Relaxed surfaces of LiCsSn2 (P63/mmc)

Miller indices refer to the conventional cell with roughly a = 9.4 Å, c = 31.0 Å. A slab's termination, or an adsorbate's site, needn't be the most stable one. Unless it was free, the lattice is the bulk crystal's, which may come from another functional.

A (11-21) slab (48 Cs, 48 Li and 96 Sn atoms), relaxed in r2SCAN+rVV10 with the first 122 atoms held:
192
Lattice="16.3101 0 0 8.155 31.3443 0 0 0 33.8319" pbc="T T F"
Sn 18.033 17.566 12.603
Sn 10.873 18.314 12.716
Li 6.795 3.475 12.841
Li 14.95 3.475 12.845
Li 13.589 19.147 12.843
Cs 5.437 19.189 12.849
Sn 15.448 28.614 12.772
Sn 4.575 9.683 12.914
Sn 16.31 19.962 12.967
Sn 9.15 20.73 13.083
Cs 17.569 7.332 13.253
Sn 17.172 12.847 13.395
Li 10.873 22.978 13.425
Cs 18.828 22.978 13.425
Sn 9.017 1.764 13.454
Cs 9.414 7.28 13.596
Sn 9.15 25.226 13.766
Sn 12.73 4.928 13.935
Sn 16.31 25.993 13.883
Li 6.795 11.137 14.005
Li 14.95 11.136 14.009
Li 13.589 26.809 14.007
Cs 21.747 26.766 14
Sn 15.448 17.342 14.078
Sn 10.873 27.642 14.133
Sn 18.033 28.39 14.247
Sn 12.73 9.424 14.618
Cs 4.078 14.965 14.589
Cs 12.233 14.965 14.589
Sn 11.735 20.505 14.559
Cs 8.155 30.637 14.589
Li 16.31 30.637 14.589
Sn 6.432 1.54 14.93
Sn 13.592 2.288 15.044
Sn 9.017 12.588 15.099
Li 10.876 3.121 15.17
Cs 2.718 3.164 15.177
Li 9.515 18.794 15.168
Li 17.67 18.793 15.172
Sn 11.735 25.002 15.242
Sn 8.155 3.936 15.294
Sn 15.315 4.704 15.411
Cs 15.051 22.65 15.581
Sn 15.448 28.165 15.723
Cs 5.637 6.952 15.752
Li 13.592 6.952 15.752
Sn 7.293 17.083 15.782
Cs 6.896 22.598 15.924
Sn 15.315 9.2 16.094
Sn 8.155 9.968 16.21
Cs 19.028 10.741 16.328
Li 10.876 10.783 16.334
Sn 19.89 20.247 16.263
Li 9.515 26.455 16.332
Li 17.67 26.455 16.336
Sn 9.017 1.316 16.406
Sn 13.592 11.616 16.461
Sn 6.432 12.364 16.575
Sn 12.73 4.48 16.886
Li 8.155 14.611 16.916
Cs 16.31 14.611 16.916
Sn 19.89 24.743 16.946
Cs 12.233 30.283 16.916
Cs 20.388 30.283 16.916
Sn 9.878 16.859 17.257
Sn 19.028 17.607 17.371
Sn 7.293 27.907 17.426
Li 6.795 2.767 17.5
Li 14.95 2.768 17.496
Li 5.434 18.44 17.498
Cs 13.592 18.482 17.504
Sn 12.73 8.976 17.569
Sn 8.155 19.255 17.622
Sn 17.305 20.022 17.738
Cs 9.414 6.624 17.908
Sn 0.862 1.057 18.109
Sn 9.017 12.14 18.05
Cs 10.673 22.271 18.08
Li 19.028 22.271 18.08
Cs 17.569 6.572 18.251
Sn 17.305 24.519 18.421
Sn 8.155 25.286 18.538
Sn 4.575 4.221 18.59
Li 6.795 10.429 18.664
Li 14.95 10.43 18.66
Sn 7.293 16.634 18.733
Cs 13.592 26.059 18.655
Li 21.744 26.101 18.662
Sn 19.028 26.935 18.788
Sn 9.878 27.682 18.902
Cs 4.078 14.258 19.243
Cs 12.233 14.258 19.243
Sn 19.89 19.798 19.214
Li 8.155 29.93 19.243
Cs 16.31 29.93 19.243
Sn 4.575 8.717 19.273
Sn 14.587 0.833 19.585
Sn 5.437 1.581 19.699
Li 2.721 2.414 19.825
Cs 10.873 2.456 19.832
Sn 17.172 11.881 19.754
Li 9.515 18.086 19.827
Li 17.67 18.086 19.823
Sn 16.31 3.229 19.949
Sn 19.89 24.295 19.897
Sn 7.16 3.997 20.066
Cs 6.896 21.943 20.236
Li 5.437 6.245 20.407
Cs 13.792 6.245 20.407
Sn 15.448 16.376 20.437
Sn 7.293 27.458 20.377
Cs 15.051 21.891 20.579
Sn 7.16 8.493 20.749
Sn 16.31 9.26 20.865
Sn 11.735 19.539 20.917
Cs 10.873 10.033 20.983
Li 2.721 10.076 20.989
Li 9.515 25.747 20.991
Li 17.67 25.748 20.987
Sn 0.862 0.609 21.06
Sn 5.437 10.909 21.116
Sn 14.587 11.657 21.229
Li 6.745 4.208 8.147
Sn 0.646 2.317 8.681
Cs 17.96 7.974 8.917
Sn 4.629 5.554 9.155
Li 6.698 11.703 9.418
Cs 13.004 15.859 9.919
Sn 4.588 10.115 9.992
Li 24.355 31.293 9.977
Sn 14.452 2.156 10.261
Sn 5.48 2.894 10.279
Li 2.671 3.627 10.255
Sn 16.97 13.239 10.342
Cs 16.106 31.333 10.306
Sn 16.192 4.502 10.457
Li 9.61 19.668 10.587
Sn 7.252 5.323 10.654
Cs 10.942 3.863 10.818
Li 5.583 7.626 10.957
Sn 15.63 17.953 11.055
Cs 14.673 23.306 11.273
Cs 13.914 7.588 11.489
Sn 7.211 9.899 11.477
Sn 16.235 10.641 11.505
Li 18.951 11.583 11.548
Sn 11.753 20.96 11.611
Sn 0.792 1.944 11.74
Li 9.484 27.13 11.72
Sn 5.417 12.335 11.831
Sn 14.52 12.983 11.945
Cs 10.922 11.336 12.025
Sn 4.624 5.093 12.057
Li 16.314 15.324 12.192
Cs 12.236 30.959 12.155
Sn 11.707 25.477 12.26
Cs 20.345 31.217 12.485
Cs 8.088 15.243 12.622
Cs 8.065 13.967 21.218
Sn 4.552 3.789 21.534
Cs 20.63 29.349 21.535
Li 16.471 13.939 21.681
Sn 11.639 24.003 21.742
Sn 18.142 16.292 21.873
Cs 5.367 17.867 21.863
Sn 10.916 16.813 21.977
Sn 15.41 27.251 21.964
Cs 11.885 29.481 21.996
Li 6.657 2.19 22.155
Sn 4.544 8.253 22.2
Li 13.701 17.704 22.209
Sn 16.396 18.675 22.211
Sn 9.111 19.235 22.359
Cs 18.719 21.727 22.397
Cs 1.598 5.931 22.61
Sn 17.089 11.347 22.77
Li 10.696 21.519 22.922
Sn 8.993 23.767 23.11
Cs 21.706 25.527 23.087
Sn 16.329 24.695 23.231
Li 6.622 9.582 23.269
Sn 15.792 16.179 23.514
Li 13.569 25.532 23.505
Sn 10.722 26.193 23.531
Sn 18.025 27.12 23.495
Sn 11.744 19.026 23.839
Cs 13.114 13.891 23.986
Li 9.596 17.468 24.402
Sn 11.618 23.571 24.649
Cs 14.659 21.338 24.871
Sn 15.553 27.085 24.94
Li 9.455 24.891 25.638

A (21-31) slab (64 Cs, 64 Li and 128 Sn atoms), relaxed in r2SCAN+rVV10 with the first 156 atoms held:
256
Lattice="24.914 0 0 8.8979 31.1416 0 0 0 31.9671" pbc="T T F"
Sn 27.258 20.195 12.523
Sn 32.032 25.552 12.451
Cs 9.591 22.47 12.623
Sn 11.329 4.605 12.71
Sn 18.924 20.18 12.673
Sn 21.442 1.379 12.817
Sn 7.682 12.385 12.778
Cs 12.457 18.602 12.793
Li 24.916 18.56 12.787
Cs 22.31 22.448 12.849
Sn 2.995 4.591 12.86
Sn 24.263 12.37 12.929
Cs 15.126 14.656 12.916
Cs 27.583 14.656 12.916
Sn 5.99 16.941 12.904
Cs 19.575 30.226 12.916
Li 32.032 30.226 12.916
Cs 7.943 6.863 12.984
Cs 17.796 10.709 13.04
Li 5.337 10.751 13.046
Sn 27.258 24.721 12.973
Sn 8.811 27.932 13.015
Sn 22.57 16.926 13.055
Sn 18.924 24.706 13.123
Cs 20.662 6.841 13.21
Sn 11.329 9.131 13.16
Sn 2.995 9.116 13.31
Sn 23.134 3.759 13.381
Sn 16.103 20.083 13.645
Cs 12.457 26.229 13.551
Li 24.916 26.271 13.554
Sn 17.796 17.619 13.727
Li 0.892 2.887 13.811
Li 13.346 2.888 13.809
Sn 21.442 12.273 13.901
Sn 23.134 9.829 13.985
Cs 30.384 22.329 14.044
Sn 30.904 27.835 13.988
Sn 16.103 24.609 14.095
Sn 22.57 27.82 14.138
Sn 3.559 1.998 14.239
Li 17.796 22.314 14.194
Li 8.009 18.407 14.324
Li 20.463 18.407 14.322
Cs 10.677 14.503 14.45
Li 23.134 14.503 14.45
Cs 15.126 30.074 14.45
Cs 27.583 30.074 14.45
Li 13.346 10.599 14.576
Li 25.806 10.599 14.578
Li 3.559 6.692 14.706
Sn 17.796 27.008 14.661
Sn 23.699 1.186 14.762
Sn 5.251 4.397 14.805
Sn 15.365 1.171 14.912
Cs 15.885 6.677 14.856
Sn 23.134 19.177 14.915
Sn 24.827 16.733 14.999
Li 8.009 26.118 15.091
Li 20.463 26.119 15.089
Sn 3.559 11.387 15.172
Li 21.353 2.735 15.346
Cs 8.898 2.777 15.349
Sn 5.251 8.923 15.255
Sn 23.134 25.247 15.519
Sn 18.36 19.89 15.59
Sn 10.026 19.875 15.74
Cs 25.607 22.165 15.69
Sn 2.431 4.3 15.777
Sn 23.699 12.08 15.845
Sn 12.544 1.074 15.884
Sn 19.011 4.285 15.927
Li 16.018 18.255 15.854
Cs 28.473 18.297 15.86
Cs 13.412 22.143 15.916
Sn 15.365 12.065 15.996
Cs 6.229 14.35 15.984
Cs 18.686 14.35 15.984
Sn 22.006 16.636 15.971
Sn 18.36 24.415 16.04
Cs 10.677 29.921 15.984
Li 23.134 29.921 15.984
Cs 23.959 6.558 16.051
Cs 8.898 10.404 16.107
Li 21.353 10.446 16.113
Sn 13.672 16.621 16.122
Sn 24.827 27.627 16.083
Sn 27.345 8.826 16.227
Sn 10.026 24.401 16.19
Cs 11.764 6.536 16.277
Sn 14.237 3.454 16.448
Sn 19.011 8.811 16.377
Cs 28.473 25.924 16.618
Li 16.018 25.966 16.621
Sn 7.206 19.778 16.712
Sn 8.898 17.314 16.795
Li 4.448 2.582 16.876
Li 16.908 2.582 16.878
Sn 12.544 11.968 16.968
Sn 14.237 9.524 17.052
Cs 21.486 22.024 17.111
Sn 22.006 27.53 17.055
Sn 7.206 24.304 17.163
Sn 13.672 27.515 17.205
Sn 19.575 1.693 17.306
Li 8.898 22.009 17.262
Li 11.565 18.102 17.389
Li 24.025 18.102 17.392
Li 14.237 14.198 17.517
Cs 26.694 14.198 17.517
Cs 18.686 29.769 17.517
Cs 31.143 29.769 17.517
Li 4.448 10.294 17.643
Li 16.908 10.294 17.645
Sn 8.898 26.703 17.728
Sn 14.801 0.881 17.829
Li 19.575 6.387 17.773
Sn 21.268 4.092 17.872
Cs 6.987 6.372 17.923
Sn 6.467 0.866 17.979
Sn 14.237 18.872 17.982
Sn 15.929 16.428 18.066
Sn 19.575 11.081 18.24
Li 11.565 25.814 18.156
Li 24.025 25.813 18.159
Sn 21.268 8.618 18.322
Li 12.455 2.429 18.413
Cs 24.914 2.472 18.416
Sn 14.237 24.942 18.586
Sn 9.462 19.585 18.657
Sn 18.447 3.995 18.844
Sn 26.042 19.57 18.807
Cs 16.709 21.86 18.757
Sn 14.801 11.775 18.913
Li 7.12 17.95 18.921
Cs 19.575 17.992 18.927
Sn 3.646 0.769 18.952
Sn 10.113 3.98 18.994
Sn 13.108 16.331 19.038
Cs 29.428 21.837 18.983
Cs 15.061 6.253 19.118
Sn 6.467 11.76 19.063
Cs 9.788 14.045 19.051
Cs 22.245 14.045 19.051
Sn 9.462 24.11 19.107
Sn 15.929 27.322 19.15
Li 14.237 29.616 19.051
Cs 26.694 29.616 19.051
Li 12.455 10.141 19.18
Cs 24.914 10.099 19.174
Sn 4.775 16.316 19.189
Cs 2.866 6.231 19.344
Sn 18.447 8.521 19.294
Sn 26.042 24.095 19.257
Sn 10.113 8.506 19.445
Sn 5.339 3.148 19.516
Li 25.811 19.05 8.303
Cs 4.551 15.349 8.363
Sn 8.309 1.629 8.728
Cs 9.143 7.259 8.781
Li 25.827 26.559 9.015
Li 14.17 3.477 9.305
Sn 27.816 20.431 9.591
Sn 5.483 1.61 9.651
Sn 8.056 12.646 9.721
Cs 30.85 22.726 9.73
Sn 11.906 4.844 9.833
Cs 29.178 30.272 9.92
Li 16.062 30.494 9.858
Li 14.039 11.029 9.983
Sn 6.873 17.518 9.973
Cs 21.429 19.108 10.089
Sn 27.827 25.049 10.068
Sn 7.201 3.886 10.213
Sn 11.868 9.418 10.236
Cs 24.136 15.102 10.238
Cs 26.957 11.042 10.415
Cs 4.717 6.881 10.508
Sn 24.978 20.355 10.587
Li 9.845 2.969 10.699
Sn 26.755 17.876 10.697
Sn 6.943 10.157 10.788
Sn 5.371 12.649 10.923
Cs 21.42 26.301 10.857
Li 26.65 22.619 10.977
Sn 24.973 24.905 11.043
Sn 31.706 28.007 10.978
Cs 11.264 31.017 11.103
Sn 12.525 2.253 11.213
Li 29.484 18.705 11.202
Li 9.692 10.928 11.346
Li 7.307 14.884 11.323
Li 16.996 18.757 11.292
Li 12.585 7.022 11.556
Sn 26.672 27.362 11.595
Sn 7.702 1.361 11.741
Sn 24.109 1.609 11.734
Cs 19.743 14.961 11.655
Cs 23.892 30.368 11.721
Sn 14.205 4.712 11.805
Sn 8.895 17.2 11.985
Sn 7.148 19.599 11.958
Li 29.425 26.53 11.955
Cs 25.073 6.818 12.09
Sn 12.37 11.714 12.118
Li 16.94 26.393 12.051
Li 5.351 2.959 12.231
Sn 14.174 9.272 12.172
Cs 17.722 3.054 12.619
Cs 19.522 25.718 19.403
Sn 23.155 19.499 19.721
Li 32.052 25.749 19.753
Li 20.415 2.396 19.889
Sn 24.879 16.988 19.862
Sn 29.551 27.187 19.896
Li 7.963 2.128 20.04
Sn 3.59 11.671 20.025
Cs 12.306 21.718 19.991
Sn 5.198 9.197 20.149
Sn 23.141 24.012 20.152
Sn 13.274 27.076 20.23
Sn 10.699 1.338 20.326
Cs 22.265 29.5 20.272
Li 24.754 21.718 20.383
Li 27.582 17.703 20.497
Li 20.33 9.853 20.644
Li 5.435 13.942 20.648
Sn 24.898 26.449 20.745
Li 7.925 9.922 20.755
Sn 12.386 3.813 20.914
Li 10.717 6.108 20.942
Cs 10.264 28.977 20.925
Sn 5.744 0.609 20.972
Sn 30.231 18.679 20.994
Cs 15.845 2.495 21.119
Sn 10.623 10.819 21.194
Sn 7.077 16.284 21.172
Sn 12.416 8.33 21.308
Li 27.571 25.632 21.296
Cs 7.82 21.652 21.506
Sn 25.474 19.301 21.684
Sn 30.259 25.02 21.805
Sn 9.55 3.654 21.868
Sn 31.649 27.751 21.863
Sn 5.804 11.384 21.986
Li 23.208 17.88 21.965
Sn 25.433 23.854 22.135
Sn 29.276 16.252 22.225
Cs 6.592 5.988 22.281
Sn 9.604 8.265 22.378
Li 23.184 25.263 22.64
Li 11.469 2.071 22.911
Sn 29.004 27.491 22.906
Cs 28.269 21.515 23.129
Li 11.648 9.782 23.536
Cs 27.818 13.193 23.578

A (21-31) slab (64 Cs, 64 Li and 128 Sn atoms), relaxed in r2SCAN+rVV10 with the first 156 atoms held:
256
Lattice="24.914 0 0 8.8979 31.1416 0 0 0 31.9671" pbc="T T F"
Sn 27.258 20.195 12.523
Sn 32.032 25.552 12.451
Cs 9.591 22.47 12.623
Sn 11.329 4.605 12.71
Sn 18.924 20.18 12.673
Sn 21.442 1.379 12.817
Sn 7.682 12.385 12.778
Cs 12.457 18.602 12.793
Li 24.916 18.56 12.787
Cs 22.31 22.448 12.849
Sn 2.995 4.591 12.86
Sn 24.263 12.37 12.929
Cs 15.126 14.656 12.916
Cs 27.583 14.656 12.916
Sn 5.99 16.941 12.904
Cs 19.575 30.226 12.916
Li 32.032 30.226 12.916
Cs 7.943 6.863 12.984
Cs 17.796 10.709 13.04
Li 5.337 10.751 13.046
Sn 27.258 24.721 12.973
Sn 8.811 27.932 13.015
Sn 22.57 16.926 13.055
Sn 18.924 24.706 13.123
Cs 20.662 6.841 13.21
Sn 11.329 9.131 13.16
Sn 2.995 9.116 13.31
Sn 23.134 3.759 13.381
Sn 16.103 20.083 13.645
Cs 12.457 26.229 13.551
Li 24.916 26.271 13.554
Sn 17.796 17.619 13.727
Li 0.892 2.887 13.811
Li 13.346 2.888 13.809
Sn 21.442 12.273 13.901
Sn 23.134 9.829 13.985
Cs 30.384 22.329 14.044
Sn 30.904 27.835 13.988
Sn 16.103 24.609 14.095
Sn 22.57 27.82 14.138
Sn 3.559 1.998 14.239
Li 17.796 22.314 14.194
Li 8.009 18.407 14.324
Li 20.463 18.407 14.322
Cs 10.677 14.503 14.45
Li 23.134 14.503 14.45
Cs 15.126 30.074 14.45
Cs 27.583 30.074 14.45
Li 13.346 10.599 14.576
Li 25.806 10.599 14.578
Li 3.559 6.692 14.706
Sn 17.796 27.008 14.661
Sn 23.699 1.186 14.762
Sn 5.251 4.397 14.805
Sn 15.365 1.171 14.912
Cs 15.885 6.677 14.856
Sn 23.134 19.177 14.915
Sn 24.827 16.733 14.999
Li 8.009 26.118 15.091
Li 20.463 26.119 15.089
Sn 3.559 11.387 15.172
Li 21.353 2.735 15.346
Cs 8.898 2.777 15.349
Sn 5.251 8.923 15.255
Sn 23.134 25.247 15.519
Sn 18.36 19.89 15.59
Sn 10.026 19.875 15.74
Cs 25.607 22.165 15.69
Sn 2.431 4.3 15.777
Sn 23.699 12.08 15.845
Sn 12.544 1.074 15.884
Sn 19.011 4.285 15.927
Li 16.018 18.255 15.854
Cs 28.473 18.297 15.86
Cs 13.412 22.143 15.916
Sn 15.365 12.065 15.996
Cs 6.229 14.35 15.984
Cs 18.686 14.35 15.984
Sn 22.006 16.636 15.971
Sn 18.36 24.415 16.04
Cs 10.677 29.921 15.984
Li 23.134 29.921 15.984
Cs 23.959 6.558 16.051
Cs 8.898 10.404 16.107
Li 21.353 10.446 16.113
Sn 13.672 16.621 16.122
Sn 24.827 27.627 16.083
Sn 27.345 8.826 16.227
Sn 10.026 24.401 16.19
Cs 11.764 6.536 16.277
Sn 14.237 3.454 16.448
Sn 19.011 8.811 16.377
Cs 28.473 25.924 16.618
Li 16.018 25.966 16.621
Sn 7.206 19.778 16.712
Sn 8.898 17.314 16.795
Li 4.448 2.582 16.876
Li 16.908 2.582 16.878
Sn 12.544 11.968 16.968
Sn 14.237 9.524 17.052
Cs 21.486 22.024 17.111
Sn 22.006 27.53 17.055
Sn 7.206 24.304 17.163
Sn 13.672 27.515 17.205
Sn 19.575 1.693 17.306
Li 8.898 22.009 17.262
Li 11.565 18.102 17.389
Li 24.025 18.102 17.392
Li 14.237 14.198 17.517
Cs 26.694 14.198 17.517
Cs 18.686 29.769 17.517
Cs 31.143 29.769 17.517
Li 4.448 10.294 17.643
Li 16.908 10.294 17.645
Sn 8.898 26.703 17.728
Sn 14.801 0.881 17.829
Li 19.575 6.387 17.773
Sn 21.268 4.092 17.872
Cs 6.987 6.372 17.923
Sn 6.467 0.866 17.979
Sn 14.237 18.872 17.982
Sn 15.929 16.428 18.066
Sn 19.575 11.081 18.24
Li 11.565 25.814 18.156
Li 24.025 25.813 18.159
Sn 21.268 8.618 18.322
Li 12.455 2.429 18.413
Cs 24.914 2.472 18.416
Sn 14.237 24.942 18.586
Sn 9.462 19.585 18.657
Sn 18.447 3.995 18.844
Sn 26.042 19.57 18.807
Cs 16.709 21.86 18.757
Sn 14.801 11.775 18.913
Li 7.12 17.95 18.921
Cs 19.575 17.992 18.927
Sn 3.646 0.769 18.952
Sn 10.113 3.98 18.994
Sn 13.108 16.331 19.038
Cs 29.428 21.837 18.983
Cs 15.061 6.253 19.118
Sn 6.467 11.76 19.063
Cs 9.788 14.045 19.051
Cs 22.245 14.045 19.051
Sn 9.462 24.11 19.107
Sn 15.929 27.322 19.15
Li 14.237 29.616 19.051
Cs 26.694 29.616 19.051
Li 12.455 10.141 19.18
Cs 24.914 10.099 19.174
Sn 4.775 16.316 19.189
Cs 2.866 6.231 19.344
Sn 18.447 8.521 19.294
Sn 26.042 24.095 19.257
Sn 10.113 8.506 19.445
Sn 5.339 3.148 19.516
Li 25.816 19.035 8.301
Cs 4.524 15.364 8.372
Sn 8.302 1.623 8.731
Cs 9.148 7.245 8.782
Li 25.821 26.587 9.022
Li 14.184 3.459 9.314
Sn 27.815 20.43 9.59
Sn 5.479 1.61 9.66
Sn 8.059 12.648 9.723
Cs 30.842 22.739 9.732
Sn 11.917 4.838 9.831
Cs 29.166 30.273 9.915
Li 16.051 30.486 9.869
Li 14.036 11.025 9.981
Sn 6.869 17.514 9.976
Cs 21.438 19.114 10.095
Sn 27.819 25.056 10.065
Sn 7.2 3.885 10.215
Sn 11.865 9.417 10.238
Cs 24.146 15.104 10.239
Cs 26.958 11.042 10.411
Cs 4.716 6.876 10.5
Sn 24.981 20.352 10.583
Li 9.846 2.973 10.692
Sn 26.757 17.874 10.7
Sn 6.942 10.156 10.791
Sn 5.372 12.649 10.917
Cs 21.42 26.308 10.855
Li 26.648 22.622 10.977
Sn 24.971 24.91 11.042
Sn 31.7 28.008 10.98
Cs 11.26 31.003 11.103
Sn 12.523 2.253 11.219
Li 29.486 18.713 11.208
Li 9.691 10.927 11.348
Li 7.304 14.884 11.325
Li 16.989 18.765 11.297
Li 12.585 7.019 11.555
Sn 26.671 27.364 11.603
Sn 7.705 1.364 11.744
Sn 24.11 1.608 11.736
Cs 19.746 14.963 11.673
Cs 23.899 30.368 11.71
Sn 14.208 4.708 11.808
Sn 8.895 17.196 11.989
Sn 7.159 19.599 11.953
Li 16.929 26.393 12.047
Li 29.422 26.527 11.958
Cs 25.072 6.813 12.087
Sn 12.37 11.715 12.117
Li 5.355 2.96 12.234
Sn 14.172 9.272 12.173
Cs 17.726 3.048 12.612
Cs 19.522 25.724 19.402
Sn 23.154 19.495 19.718
Li 32.046 25.734 19.749
Li 20.414 2.398 19.89
Sn 24.877 16.986 19.861
Sn 29.563 27.198 19.911
Li 7.964 2.129 20.039
Sn 3.592 11.673 20.023
Cs 12.304 21.723 19.988
Sn 23.137 24.011 20.147
Sn 5.189 9.199 20.155
Sn 13.273 27.081 20.227
Sn 10.7 1.339 20.327
Cs 22.262 29.499 20.272
Li 24.751 21.717 20.386
Li 27.584 17.707 20.492
Li 20.331 9.856 20.645
Li 5.453 13.946 20.648
Li 7.922 9.916 20.749
Sn 24.881 26.446 20.746
Sn 12.387 3.813 20.915
Li 10.72 6.108 20.942
Cs 10.251 28.959 20.92
Sn 5.746 0.608 20.971
Sn 30.239 18.68 20.996
Cs 15.847 2.492 21.118
Sn 10.62 10.821 21.191
Sn 7.083 16.302 21.185
Sn 12.415 8.336 21.312
Li 27.559 25.652 21.292
Cs 7.823 21.657 21.515
Sn 25.472 19.297 21.683
Sn 30.238 24.992 21.786
Sn 9.551 3.655 21.869
Sn 31.692 27.641 21.928
Sn 5.812 11.39 21.984
Li 23.207 17.875 21.964
Sn 25.433 23.857 22.133
Sn 29.269 16.237 22.206
Cs 6.593 5.982 22.28
Sn 9.602 8.264 22.376
Li 23.174 25.249 22.641
Li 11.471 2.072 22.913
Sn 29.003 27.525 22.874
Cs 28.265 21.522 23.124
Li 11.638 9.788 23.539
Cs 27.813 13.188 23.574

A (10-11) slab (32 Cs, 32 Li and 64 Sn atoms), relaxed in r2SCAN+rVV10 with the first 55 atoms held:
128
Lattice="9.4166 0 0 4.7083 32.0437 0 0 0 32.0898" pbc="T T F"
Li 2.352 8.818 12.718
Li 7.065 8.818 12.718
Sn 9.417 18.455 12.819
Cs 4.708 4.776 12.852
Sn 9.417 25.655 12.931
Li 9.417 4.725 13.045
Sn 1.492 2.306 13.3
Sn 7.924 2.306 13.3
Sn 4.708 10.272 13.476
Sn 4.708 17.451 13.583
Sn 3.216 14.888 13.8
Sn 6.201 14.888 13.8
Sn 9.417 22.853 13.976
Li 7.065 24.494 14.03
Li 11.769 24.494 14.03
Sn 4.708 26.133 14.086
Sn 9.417 9.287 14.246
Sn 1.492 6.705 14.457
Sn 7.924 6.705 14.457
Cs 4.708 0.327 14.699
Li 9.417 0.286 14.686
Sn 4.708 23.351 15.136
Cs 6.889 20.08 15.577
Cs 11.944 20.08 15.577
Li 4.708 15.961 16.005
Cs 9.417 16.003 16.013
Sn 6.201 30.31 16.077
Sn 12.632 30.31 16.077
Cs 2.354 11.871 16.331
Cs 7.062 11.871 16.331
Li 4.708 27.893 16.331
Cs 9.417 27.893 16.331
Cs 4.708 7.739 16.649
Sn 6.201 25.475 16.586
Sn 12.632 25.475 16.586
Li 9.417 7.781 16.658
Cs 2.181 3.662 17.085
Cs 7.236 3.662 17.085
Sn 9.417 0.391 17.527
Cs 9.417 23.415 17.964
Li 4.708 23.456 17.977
Sn 3.216 17.037 18.205
Sn 6.201 17.037 18.205
Sn 4.708 14.455 18.417
Sn 4.708 29.653 18.576
Li 7.065 31.292 18.632
Li 11.769 31.292 18.632
Sn 4.708 0.889 18.686
Sn 1.492 8.854 18.863
Sn 7.924 8.854 18.863
Sn 9.417 6.291 19.079
Sn 9.417 13.47 19.186
Sn 3.216 21.436 19.363
Sn 6.201 21.436 19.363
Li 4.708 19.017 19.617
Sn 3.243 0.729 8.071
Sn 6.173 0.729 8.071
Li 9.417 30.28 8.056
Cs 4.708 30.645 8.171
Cs 2.495 14.699 8.65
Cs 6.922 14.699 8.65
Li 4.708 10.116 8.772
Sn 8.096 27.784 8.772
Sn 10.737 27.784 8.772
Cs 9.417 9.823 9.223
Cs 2.322 5.409 9.35
Cs 7.094 5.409 9.35
Sn 4.708 2.584 9.776
Li 9.417 25.523 10.024
Sn 7.962 18.834 10.147
Sn 10.871 18.834 10.147
Cs 4.708 25.459 10.061
Sn 9.417 31.725 10.527
Li 2.385 1.256 10.77
Li 7.032 1.256 10.77
Sn 9.417 2.85 10.794
Sn 9.417 16.344 10.751
Sn 3.21 11.029 10.982
Sn 6.207 11.029 10.982
Sn 4.708 8.424 11.054
Sn 4.708 15.626 11.361
Cs 4.708 20.8 11.388
Li 9.417 21.017 11.484
Sn 7.929 23.507 11.472
Sn 10.905 23.507 11.472
Sn 9.417 0.126 11.904
Sn 9.417 7.338 11.963
Li 7.09 17.052 12.159
Li 11.743 17.052 12.159
Cs 7.084 28.973 12.342
Cs 11.75 28.973 12.342
Li 4.708 12.98 12.393
Cs 9.417 12.956 12.516
Cs 9.417 19.031 19.593
Sn 4.708 5.359 19.782
Sn 9.417 30.112 19.8
Li 2.345 14.96 19.958
Li 7.072 14.96 19.958
Cs 6.985 26.823 20.109
Cs 11.848 26.823 20.109
Li 9.417 10.742 20.276
Cs 4.708 10.418 20.503
Li 2.384 6.753 20.639
Li 7.033 6.753 20.639
Sn 4.708 16.389 20.692
Sn 4.708 23.634 20.761
Li 4.708 2.776 20.86
Sn 3.22 0.368 21.18
Sn 6.197 0.368 21.18
Cs 9.417 3.055 21.165
Sn 9.417 8.167 21.396
Sn 7.921 12.741 21.616
Sn 10.912 12.741 21.616
Sn 9.417 15.385 21.553
Sn 4.708 20.907 21.89
Li 6.973 22.596 21.976
Li 11.86 22.596 21.976
Sn 9.417 24.052 22.025
Cs 4.708 30.809 22.164
Sn 4.708 7.135 22.275
Sn 3.236 4.633 22.352
Sn 6.18 4.633 22.352
Li 9.417 30.543 22.554
Sn 9.417 21.511 22.767
Cs 7.143 18.292 23.014
Cs 11.69 18.292 23.014
Cs 4.708 13.655 23.296
Li 9.417 13.622 23.746
